Relaxed crystal structures

CuInF6 (R-3), relaxed in r2SCAN+U:
{"group": "R-3", "cell": {"a": 5.003, "c": 13.769}, "sites": [["Cu", "3a", 0, 0, 0], ["In", "3b", 0, 0, 0.5], ["F", "18f", 0.0217, 0.3656, 0.7461]]}

SrCuF4 (I4/mcm), relaxed in r2SCAN+U:
{"group": "I4/mcm", "cell": {"a": 5.648, "c": 10.626}, "sites": [["Sr", "4a", 0, 0, 0.25], ["Cu", "4d", 0, 0.5, 0], ["F", "16l", 0.1708, 0.6708, 0.1238]]}

CaCuF4 (I4/mcm), relaxed in r2SCAN+U:
{"group": "I4/mcm", "cell": {"a": 5.379, "c": 10.32}, "sites": [["Ca", "4a", 0, 0, 0.25], ["Cu", "4d", 0, 0.5, 0], ["F", "16l", 0.18, 0.68, 0.1275]]}

BaCuInF7 (C2/c), relaxed in r2SCAN+U:
{"group": "C2/c", "cell": {"a": 9.596, "b": 9.586, "c": 7.736, "beta": 127.08}, "sites": [["Ba", "4e", 0, 0.3887, 0.25], ["Cu", "4c", 0.25, 0.25, 0], ["In", "4a", 0, 0, 0], ["F", "4e", 0, 0.8992, 0.25], ["F", "8f", 0.1159, 0.3845, 0.0106], ["F", "8f", 0.1422, 0.1527, 0.4948], ["F", "8f", 0.2265, 0.1222, 0.1816]]}

BaCuInF7 (P21/c), relaxed in r2SCAN+U:
{"group": "P2_1/c", "cell": {"a": 5.507, "b": 11.292, "c": 9.147, "beta": 93.97}, "sites": [["Ba", "4e", 0.2186, 0.1693, 0.5381], ["Cu", "4e", 0.183, 0.9291, 0.1209], ["In", "4e", 0.6917, 0.1143, 0.2455], ["F", "4e", 0.0892, 0.7612, 0.2354], ["F", "4e", 0.3842, 0.2112, 0.2741], ["F", "4e", 0.721, 0.0898, 0.4721], ["F", "4e", 0.4765, 0.9599, 0.2401], ["F", "4e", 0.9905, 0.9994, 0.2719], ["F", "4e", 0.6185, 0.143, 0.0233], ["F", "4e", 0.0947, 0.1059, 0.0049]]}

Sr2CuF6 (Cmce), relaxed in r2SCAN+U:
{"group": "Cmce", "cell": {"a": 16.435, "b": 5.713, "c": 5.709}, "sites": [["Sr", "8d", 0.3383, 0, 0], ["Cu", "4a", 0, 0, 0], ["F", "8e", 0.25, 0.2565, 0.25], ["F", "16g", 0.0804, 0.1677, 0.1681]]}

Ba2CuF6 (Cmce), relaxed in r2SCAN+U:
{"group": "Cmce", "cell": {"a": 15.82, "b": 5.823, "c": 5.914}, "sites": [["Ba", "8d", 0.35, 0, 0], ["Cu", "4a", 0, 0, 0], ["F", "8d", 0.1186, 0, 0], ["F", "8e", 0.25, 0.248, 0.25], ["F", "8f", 0, 0.2868, 0.17]]}
